Relaxed surfaces of MgIn3N4 (P-43m)

Miller indices refer to the conventional cell with roughly a = 4.9 Å. A slab's termination, or an adsorbate's site, needn't be the most stable one. Unless it was free, the lattice is the bulk crystal's, which may come from another functional.

A (111) slab (12 In, 4 Mg and 16 N atoms), relaxed in r2SCAN with the first 16 atoms held:
32
Lattice="6.9753 0 0 3.4877 6.0408 0 0 0 23.6363" pbc="T T F"
N 6.975 4.027 10.018
N 1.778 1.026 10.073
N 5.198 1.026 10.073
N 3.488 3.988 10.073
Mg 3.488 2.014 10.771
In 6.975 2.014 10.771
In 5.232 5.034 10.771
In 8.719 5.034 10.771
N 3.488 2.014 12.865
N 6.975 1.975 12.92
N 5.198 5.053 12.92
N 8.753 5.053 12.92
Mg 0 0 13.619
In 3.488 0 13.619
In 1.744 3.02 13.619
In 5.232 3.02 13.619
N 0 0 7.412
N 5.278 3.047 7.473
N 8.673 3.047 7.473
N 6.975 5.987 7.473
In 1.759 1.016 7.885
In 5.216 1.016 7.885
In 3.488 4.01 7.885
Mg 6.975 4.027 7.891
N 0 0 15.848
N 5.282 3.05 15.969
N 8.668 3.05 15.969
N 6.975 5.982 15.969
In 1.754 1.013 16.312
In 5.222 1.013 16.312
In 3.488 4.016 16.312
Mg 6.975 4.027 16.272

A (311) slab (21 In, 7 Mg and 28 N atoms), relaxed in r2SCAN with the first 24 atoms held:
56
Lattice="6.9753 0 0 3.4877 11.5673 0 0 0 23.6563" pbc="T T F"
Mg 3.488 5.258 10.144
In 6.975 5.258 10.144
In 5.232 11.041 10.144
In 8.719 11.041 10.144
N 1.71 1.588 10.538
N 5.265 1.588 10.538
N 3.488 7.32 10.509
N 6.975 7.381 10.48
In 3.488 2.103 11.631
Mg 6.975 2.103 11.631
In 5.232 7.887 11.631
In 8.719 7.887 11.631
N 3.488 4.227 11.967
N 6.975 4.166 11.996
N 5.265 10 12.025
N 8.685 10 12.025
In 1.744 4.732 13.119
In 5.232 4.732 13.119
In 3.488 10.516 13.119
Mg 6.975 10.516 13.119
N 3.488 1.011 13.483
N 6.975 1.072 13.454
N 5.198 6.845 13.512
N 8.753 6.845 13.512
Mg 6.975 0.119 7.388
N 6.975 2.043 7.427
N 3.488 2.218 7.376
N 5.265 8.053 7.429
N 8.686 8.053 7.429
In 3.488 0.234 7.497
In 5.228 6.091 7.578
In 8.723 6.091 7.578
In 1.684 2.587 8.584
In 5.291 2.587 8.584
In 3.488 8.449 8.631
Mg 6.975 8.435 8.58
N 1.791 4.678 9.017
N 5.185 4.678 9.017
N 6.975 10.429 8.972
N 3.488 10.532 8.955
Mg 3.488 7.435 14.289
In 6.975 7.434 14.29
In 1.748 1.831 14.394
In 5.227 1.831 14.394
N 3.488 9.361 15.129
N 1.704 3.831 15.214
N 5.271 3.831 15.214
N 6.975 9.452 15.154
In 3.488 4.819 15.965
Mg 6.975 4.807 15.978
In 5.228 8.383 16.221
In 8.723 8.383 16.221
N 3.488 6.886 16.37
N 6.975 6.853 16.451
N 0.547 0.71 17.623
N 6.429 0.71 17.623

A (221) slab (21 In, 7 Mg and 28 N atoms), relaxed in r2SCAN with the first 20 atoms held:
56
Lattice="6.9753 0 0 3.4877 10.463 0 0 0 25.4297" pbc="T T F"
In 3.488 2.325 10.861
Mg 6.975 2.325 10.861
N 3.488 8.708 11.233
N 6.975 8.685 11.296
In 5.232 9.882 11.683
In 8.719 9.882 11.683
N 5.265 5.835 12.102
N 8.685 5.835 12.102
In 3.488 6.975 12.505
Mg 6.975 6.975 12.505
N 3.488 2.873 12.94
N 6.975 2.895 12.877
In 1.744 4.069 13.327
In 5.232 4.069 13.327
N 1.778 0.023 13.746
N 5.198 0.023 13.746
Mg 3.488 1.163 14.149
In 6.975 1.163 14.149
N 6.975 7.545 14.521
N 3.488 7.523 14.584
N 1.811 2.536 7.263
N 5.164 2.536 7.263
In 6.975 3.299 7.719
Mg 3.488 3.462 7.675
N 6.975 9.999 8.163
In 1.754 0.676 8.326
In 5.222 0.676 8.326
N 3.488 10.016 8.261
N 5.179 7.092 9.027
N 8.772 7.092 9.027
Mg 3.488 8.199 9.167
In 6.975 8.152 9.172
N 3.488 4.081 9.599
N 6.975 4.068 9.686
In 5.226 5.261 10.039
In 8.725 5.261 10.039
N 1.706 1.2 10.474
N 5.269 1.2 10.474
In 5.227 8.689 14.907
In 8.724 8.689 14.907
N 1.786 4.693 15.414
N 5.19 4.693 15.414
Mg 3.488 5.796 15.798
In 6.975 5.812 15.786
N 3.488 1.729 16.301
N 6.975 1.714 16.397
In 1.739 2.891 16.399
In 5.236 2.891 16.399
N 5.176 9.278 17.15
N 8.775 9.278 17.15
Mg 3.488 10.335 17.206
In 6.975 10.287 17.186
N 3.488 6.234 17.85
N 6.975 6.276 17.925
In 5.202 7.303 18.018
In 8.748 7.303 18.018

A (110) slab (9 In, 3 Mg and 12 N atoms), relaxed in r2SCAN with the first 8 atoms held:
24
Lattice="4.9323 0 0 0 6.9753 0 0 0 23.0929" pbc="T T F"
N 1.209 0 10.725
In 2.466 1.744 10.691
N 1.209 3.488 10.658
In 2.466 5.232 10.691
Mg 0 0 12.435
N 3.723 1.71 12.435
In 0 3.488 12.435
N 3.723 5.265 12.435
N 1.279 0 7.159
N 1.244 3.488 7.24
In 2.3 1.762 7.384
In 2.3 5.213 7.384
In 4.93 0 8.936
N 3.749 1.78 8.927
Mg 4.923 3.488 8.926
N 3.749 5.196 8.927
N 1.24 0 14.147
In 2.472 1.761 14.203
N 1.217 3.488 14.233
In 2.472 5.214 14.203
In 4.728 0 15.696
Mg 4.847 3.488 15.787
N 3.821 1.807 15.88
N 3.821 5.169 15.88

A (331) slab (30 In, 10 Mg and 40 N atoms), relaxed in r2SCAN with the first 32 atoms held:
80
Lattice="6.9753 0 0 3.4877 15.2024 0 0 0 25.9329" pbc="T T F"
In 3.488 3.201 10.842
Mg 6.975 3.201 10.842
In 5.232 10.802 10.842
In 8.719 10.802 10.842
N 1.71 6.824 11.696
N 5.265 6.824 11.696
N 3.488 14.387 11.652
N 6.975 14.371 11.718
In 1.744 0.4 11.974
In 5.232 0.4 11.974
In 3.488 8.001 11.974
Mg 6.975 8.001 11.974
N 3.488 3.97 12.85
N 6.975 3.985 12.784
N 5.265 11.625 12.828
N 8.685 11.625 12.828
In 1.744 5.201 13.105
In 5.232 5.201 13.105
In 3.488 12.802 13.105
Mg 6.975 12.802 13.105
N 6.975 8.786 13.915
N 1.778 1.223 13.959
N 5.198 1.223 13.959
N 3.488 8.77 13.981
Mg 3.488 2.4 14.237
In 6.975 2.4 14.237
In 5.232 10.002 14.237
In 8.719 10.002 14.237
N 6.975 13.587 15.047
N 1.778 6.024 15.091
N 5.198 6.024 15.091
N 3.488 13.571 15.113
N 1.809 3.01 7.243
N 5.166 3.01 7.243
Mg 3.488 3.98 7.544
In 6.975 3.829 7.614
N 1.809 7.711 8.358
N 5.166 7.711 8.358
N 3.488 0.126 8.466
In 1.752 1.278 8.503
In 5.223 1.278 8.503
N 6.975 0.149 8.562
In 6.975 8.546 8.741
Mg 3.488 8.688 8.695
N 3.488 4.812 9.389
N 6.975 4.821 9.48
In 1.763 6.027 9.696
In 5.212 6.027 9.696
N 5.181 12.528 9.655
N 8.769 12.528 9.655
Mg 3.488 13.643 9.661
In 6.975 13.602 9.671
N 3.488 9.592 10.509
N 1.706 2.041 10.578
N 5.269 2.041 10.578
N 6.975 9.577 10.589
In 5.228 14.763 15.311
In 8.723 14.763 15.311
Mg 3.488 7.19 15.365
In 6.975 7.215 15.367
N 5.194 10.819 16.241
N 8.757 10.819 16.241
N 3.488 3.192 16.314
In 1.738 4.349 16.277
In 5.238 4.349 16.277
N 6.975 3.184 16.413
Mg 3.488 11.945 16.511
In 6.975 11.954 16.494
N 3.488 7.963 17.315
In 3.488 1.396 17.402
Mg 6.975 1.447 17.419
N 6.975 7.983 17.412
In 5.209 9.049 17.409
In 8.741 9.049 17.409
N 1.688 0.395 17.466
N 5.287 0.395 17.466
N 3.488 12.672 18.475
In 5.207 13.729 18.543
In 8.744 13.729 18.543
N 6.975 12.712 18.551

A (110) slab (18 In, 6 Mg and 24 N atoms), relaxed in r2SCAN:
48
Lattice="6.9753 0 0 0 9.8646 0 0 0 24.8705" pbc="T T F"
N 0 8.575 7.123
N 3.488 8.587 7.148
In 1.757 7.575 7.362
In 5.218 7.575 7.362
Mg 3.488 0.041 8.762
In 0 0.051 8.848
N 1.792 6.06 8.866
N 5.184 6.06 8.866
N 1.792 1.086 9.097
N 5.183 1.086 9.097
Mg 3.488 5.022 9.196
In 0 5.064 9.252
N 3.488 8.687 10.562
In 1.752 2.428 10.707
In 5.223 2.428 10.707
N 3.488 3.696 10.699
In 1.758 7.434 10.693
In 5.218 7.434 10.693
N 0 8.643 10.663
N 0 3.68 10.794
N 1.709 6.128 12.381
N 5.267 6.128 12.381
In 3.488 9.849 12.385
Mg 0 9.86 12.368
N 1.709 1.196 12.49
N 5.267 1.196 12.49
Mg 0 4.927 12.503
In 3.488 4.917 12.486
N 0 8.613 14.077
In 1.758 2.501 14.177
In 5.218 2.501 14.177
N 0 3.711 14.207
In 1.752 7.361 14.163
In 5.223 7.361 14.163
N 3.488 8.628 14.172
N 3.488 3.755 14.308
In 0 0.132 15.619
Mg 3.488 0.089 15.674
N 1.792 6.018 15.774
N 5.183 6.018 15.774
N 1.792 1.127 16.004
N 5.184 1.127 16.004
In 0 4.983 16.022
Mg 3.488 4.973 16.108
In 1.757 2.642 17.508
In 5.218 2.642 17.508
N 0 3.642 17.748
N 3.488 3.654 17.723
